Relaxed point defects in BaSrO2 (R-3m)

Each is one defect in a periodic cell, named by the atoms that it adds and removes. Nearby atoms may have rearranged, and its site needn't be the most stable one. Unless it was free, the lattice is the bulk crystal's, which may come from another functional.

One interstitial Ag atom (AgBa12O24Sr12, charge +3, atomic moments summing to 1.8 μB), relaxed in r2SCAN:
49
Lattice="-7.5508 2.1797 -6.2068 -1.8877 -7.629 -6.2068 -9.4385 1.0899 6.2068" pbc="T T T"
Sr -9.401 -3.292 -9.252
O -9.431 -5.442 -7.862
O -5.609 -5.383 -7.779
O -11.35 -2.29 -7.769
O -7.468 -2.167 -7.776
Ba -11.318 -4.379 -6.213
Ba -15.057 -4.343 -6.192
Ba -7.518 -4.343 -6.174
Ba -9.399 -1.104 -6.174
Ba -3.728 -4.278 -6.1
Ba -5.566 -1.094 -6.102
Ba -13.262 -1.122 -6.036
O -7.571 -6.55 -4.567
O -3.725 -6.501 -4.582
O -16.996 -3.281 -4.558
O -9.458 -3.288 -4.568
O -11.283 0.028 -4.565
O -7.487 0.027 -4.585
O -5.659 -3.267 -4.482
O -13.19 -3.25 -4.508
Sr -11.28 -2.2 -3.181
Sr -13.21 1.14 -3.178
Sr -9.324 1.152 -3.231
Sr -5.694 -5.513 -3.102
Sr -7.625 -2.17 -3.106
Sr -9.379 -5.418 -3.038
Sr -13.184 -5.14 -2.958
Sr -15.098 -2.177 -3.035
Sr -5.666 1.129 -3.037
Sr -4.23 -2.435 -2.742
O -9.383 -1.091 -1.758
O -1.961 -1.136 -1.822
O -11.297 2.228 -1.762
O -13.211 -1.091 -1.698
O -7.562 -4.363 -1.646
O -11.271 -4.301 -1.629
O -5.779 -1.061 -1.554
O -15.024 2.199 -1.625
Ba -11.239 0.053 -0.613
Ba -11.264 -6.498 0.001
Ba -9.405 -3.246 0.018
Ba -7.564 0.024 -0.005
Ba -3.766 0.043 0.028
O -7.518 -2.17 1.694
O -9.676 0.952 1.727
O -11.186 -2.18 1.813
O -13.141 1.202 1.816
Ag -11.588 -0.159 2.175
Sr -9.149 -1.224 3.249
